Relaxed crystal structures

K5ZnP2 (R-3m), relaxed in r2SCAN:
{"group": "R-3m", "cell": {"a": 5.737, "c": 26.492}, "sites": [["Zn", "3a", 0, 0, 0], ["P", "6c", 0, 0, 0.0863], ["K", "6c", 0, 0, 0.2193], ["K", "6c", 0, 0, 0.3708], ["K", "3b", 0, 0, 0.5]]}

K2CdZnP2 (P-6m2), relaxed in r2SCAN:
{"group": "P-6m2", "cell": {"a": 4.248, "c": 10.046}, "sites": [["K", "2g", 0, 0, 0.2526], ["Cd", "1c", "1/3", "2/3", 0], ["Zn", "1f", "2/3", "1/3", 0.5], ["P", "1d", "1/3", "2/3", 0.5], ["P", "1e", "2/3", "1/3", 0]]}
